Relaxed surfaces of SiP (P4/m)

Miller indices refer to the conventional cell with roughly a = 13.1 Å, c = 3.5 Å. A slab's termination, or an adsorbate's site, needn't be the most stable one. Unless it was free, the lattice is the bulk crystal's, which may come from another functional.

A (221) slab (48 P and 48 Si atoms), relaxed in r2SCAN:
96
Lattice="14.8677 0 0 3.2994 14.497 0 0 0 24.7929" pbc="T T F"
P 10.198 5.575 6.524
P 8.926 10.028 6.58
P 8.083 6.393 6.847
P 10.027 13.561 6.848
P 3.822 7.886 7.126
Si 14.081 13.563 7.527
Si 10.063 3.3 7.569
Si 7.783 8.534 7.771
Si 5.462 9.02 7.828
Si 9.116 11.771 7.756
P 7.868 3.086 7.897
Si 11.804 13.143 7.958
P 11.31 1.283 8.115
Si 15.399 9.897 8.25
Si 10.979 5.131 8.618
Si 7.767 5.195 8.721
Si 2.432 8.475 8.823
P 13.572 8.707 8.769
P 15.358 12.105 8.987
P 13.143 4.856 9.206
Si 14.391 6.73 9.172
P 11.82 11.307 9.213
P 5.044 10.723 9.294
Si 9.688 0.41 9.424
P 1.699 6.41 9.546
P 5.758 5.375 9.761
P 8.297 12.332 9.778
Si 8.309 2.248 9.909
P 9.474 5.784 10.108
P 7.895 8.509 10.07
Si 4.077 8.983 10.407
Si 7.026 10.565 10.411
Si 13.651 11.874 10.424
P 6.233 1.875 10.688
Si 5.944 7.453 10.691
Si 10.312 11.922 10.765
Si 13.775 8.296 11.139
Si 9.456 3.881 11.288
Si 12.817 5.133 11.448
P 13.509 13.935 11.394
Si 6.119 3.986 11.538
Si 15.671 6.897 11.618
P 11.926 7.184 11.858
P 10.256 10.028 11.963
P 14.025 10.371 12.096
Si 11.382 13.559 12.133
P 11.51 3.416 12.192
P 14.876 4.869 12.346
P 3.311 9.644 12.447
P 6.678 11.098 12.601
Si 6.806 0.954 12.66
P 4.163 4.143 12.697
P 7.932 4.485 12.83
P 6.261 7.329 12.935
Si 2.517 7.616 13.175
Si 5.37 9.38 13.344
Si 12.068 10.527 13.255
P 4.678 0.579 13.399
Si 8.732 10.633 13.505
Si 4.413 6.217 13.654
Si 7.875 2.591 14.028
Si 12.243 7.061 14.102
P 11.955 12.639 14.105
Si 4.537 2.639 14.369
Si 11.162 3.949 14.382
Si 14.111 5.53 14.386
P 10.293 6.004 14.723
P 8.714 8.73 14.685
Si 9.879 12.265 14.884
P 9.89 2.181 15.015
P 12.429 9.138 15.032
P 16.489 8.104 15.247
Si 8.5 14.103 15.369
P 13.143 3.791 15.499
P 6.367 3.206 15.58
Si 3.796 7.783 15.621
P 5.044 9.657 15.587
P 2.829 2.408 15.806
P 4.616 5.806 16.024
Si 15.756 6.039 15.97
Si 10.421 9.318 16.072
Si 7.209 9.382 16.175
Si 2.789 4.616 16.543
P 6.878 13.23 16.678
Si 6.383 1.37 16.835
P 10.32 11.427 16.896
Si 9.071 2.742 17.037
Si 12.726 5.493 16.965
Si 10.404 5.98 17.022
Si 8.125 11.213 17.224
Si 4.106 0.951 17.266
P 14.365 6.628 17.667
P 8.161 0.952 17.945
P 10.105 8.12 17.946
P 9.262 4.486 18.213
P 7.989 8.938 18.269
